Relaxed crystal structures

SnBrCl (Pnma), relaxed in r2SCAN+rVV10:
{"group": "Pnma", "cell": {"a": 8.3, "b": 4.181, "c": 9.818}, "sites": [["Sn", "4c", 0.1406, 0.25, 0.162], ["Br", "4c", -0.0038, 0.25, 0.6736], ["Cl", "4c", 0.3488, 0.25, 0.445]]}

SnCl2 (Pnma), relaxed in r2SCAN+rVV10:
{"group": "Pnma", "cell": {"a": 8.028, "b": 4.063, "c": 9.901}, "sites": [["Sn", "4c", 0.1375, 0.25, 0.1661], ["Cl", "4c", 0.0022, 0.25, 0.6883], ["Cl", "4c", 0.3388, 0.25, 0.4466]]}

LiSnCl3 (R3c), relaxed in rev-vdW-DF2:
{"group": "R3c", "cell": {"a": 6.905, "c": 17.631}, "sites": [["Sn", "6a", 0, 0, 0], ["Li", "6a", 0, 0, 0.1997], ["Cl", "18b", 0.4187, 0.0117, 0.9357]]}

SnCl2 (Pmc21), relaxed in r2SCAN+rVV10:
{"group": "Pmc2_1", "cell": {"a": 3.967, "b": 5.234, "c": 8.192}, "sites": [["Sn", "2a", 0, 0.0808, 0], ["Cl", "2a", 0, 0.3242, 0.315], ["Cl", "2b", 0.5, 0.8308, 0.1505]]}

SnCl2 (Pmn21), relaxed in r2SCAN+rVV10:
{"group": "Pmn2_1", "cell": {"a": 4.225, "b": 7.249, "c": 5.589}, "sites": [["Sn", "2a", 0, 0.2228, 0], ["Cl", "2a", 0, 0.0682, 0.4282], ["Cl", "2a", 0, 0.5827, 0.679]]}

SnICl (Pmn21), relaxed in r2SCAN+rVV10:
{"group": "Pmn2_1", "cell": {"a": 4.542, "b": 8.519, "c": 4.918}, "sites": [["Sn", "2a", 0, 0.2103, 0], ["Cl", "2a", 0, 0.0038, 0.3947], ["I", "2a", 0, 0.6421, 0.8537]]}

SnBrCl (Cm), relaxed in r2SCAN+rVV10:
{"group": "Cm", "cell": {"a": 10.049, "b": 4.181, "c": 4.488, "beta": 89.63}, "sites": [["Sn", "2a", 0, 0, 0], ["Cl", "2a", 0.2458, 0, -0.0619], ["Br", "2a", 0.0398, 0.5, 0.4389]]}

CuSnCl3 (R3c), relaxed in r2SCAN+rVV10:
{"group": "R3c", "cell": {"a": 6.997, "c": 17.389}, "sites": [["Sn", "6a", 0, 0, 0], ["Cu", "6a", 0, 0, 0.2475], ["Cl", "18b", 0.4115, 0.0145, 0.9329]]}

LiSnCl3 (P63), relaxed in r2SCAN+rVV10:
{"group": "P6_3", "cell": {"a": 6.856, "c": 5.99}, "sites": [["Sn", "2b", "1/3", "2/3", 0], ["Li", "2a", 0, 0, 0.961], ["Cl", "6c", 0.2449, 0.3321, 0.7279]]}

MgSn2Cl6 (R3), relaxed in r2SCAN+rVV10:
{"group": "R3", "cell": {"a": 6.91, "c": 17.595}, "sites": [["Sn", "3a", 0, 0, 0.997], ["Sn", "3a", 0, 0, 0.5015], ["Mg", "3a", 0, 0, 0.1871], ["Cl", "9b", 0.3147, 0.2305, 0.0969], ["Cl", "9b", 0.1028, 0.3351, 0.2637]]}

MgSn2Cl6 (R-3), relaxed in r2SCAN+rVV10:
{"group": "R-3", "cell": {"a": 6.959, "c": 17.081}, "sites": [["Mg", "3a", 0, 0, 0], ["Sn", "6c", 0, 0, 0.3147], ["Cl", "18f", 0.0939, 0.3375, 0.0798]]}

ZnSn2Cl6 (R3), relaxed in r2SCAN+rVV10:
{"group": "R3", "cell": {"a": 6.849, "c": 17.418}, "sites": [["Sn", "3a", 0, 0, 0.997], ["Sn", "3a", 0, 0, 0.4995], ["Zn", "3a", 0, 0, 0.1879], ["Cl", "9b", 0.318, 0.2251, 0.0982], ["Cl", "9b", 0.1076, 0.3325, 0.2639]]}

ZnSn2Cl6 (R3), relaxed in rev-vdW-DF2:
{"group": "R3", "cell": {"a": 6.864, "c": 17.441}, "sites": [["Sn", "3a", 0, 0, 0.997], ["Sn", "3a", 0, 0, 0.4997], ["Zn", "3a", 0, 0, 0.1926], ["Cl", "9b", 0.316, 0.2437, 0.1027], ["Cl", "9b", 0.0874, 0.3304, 0.2683]]}

ZnSn2Cl6 (C2), relaxed in r2SCAN+rVV10:
{"group": "I2", "cell": {"a": 4.903, "b": 5.161, "c": 19.559, "beta": 81.12}, "sites": [["Zn", "2a", 0, 0, 0], ["Sn", "4c", 0.5442, 0.1839, 0.1637], ["Cl", "4c", 0.1676, 0.2802, 0.0746], ["Cl", "4c", 0.6773, 0.7869, 0.0725], ["Cl", "4c", 0.022, 0.2597, 0.2557]]}

ZnSn2Cl6 (P2/c), relaxed in r2SCAN+rVV10:
{"group": "P2/n", "cell": {"a": 6.856, "b": 5.477, "c": 13.532, "beta": 81.87}, "sites": [["Zn", "2e", 0.25, 0.0147, 0.25], ["Sn", "4g", 0.7358, 0.205, 0.4296], ["Cl", "4g", 0.4895, 0.2749, 0.2883], ["Cl", "4g", 0.1016, 0.8085, 0.3832], ["Cl", "4g", 0.398, 0.2476, 0.5572]]}

ZnSn2Cl6 (P21/c), relaxed in r2SCAN+rVV10:
{"group": "P2_1/n", "cell": {"a": 6.373, "b": 7.53, "c": 9.121, "beta": 92.2}, "sites": [["Zn", "2a", 0, 0, 0], ["Sn", "4e", -0.0226, 0.5733, 0.2428], ["Cl", "4e", 0.1277, 0.9623, 0.2517], ["Cl", "4e", 0.6737, 0.841, 0.053], ["Cl", "4e", 0.145, 0.6993, 0.9436]]}
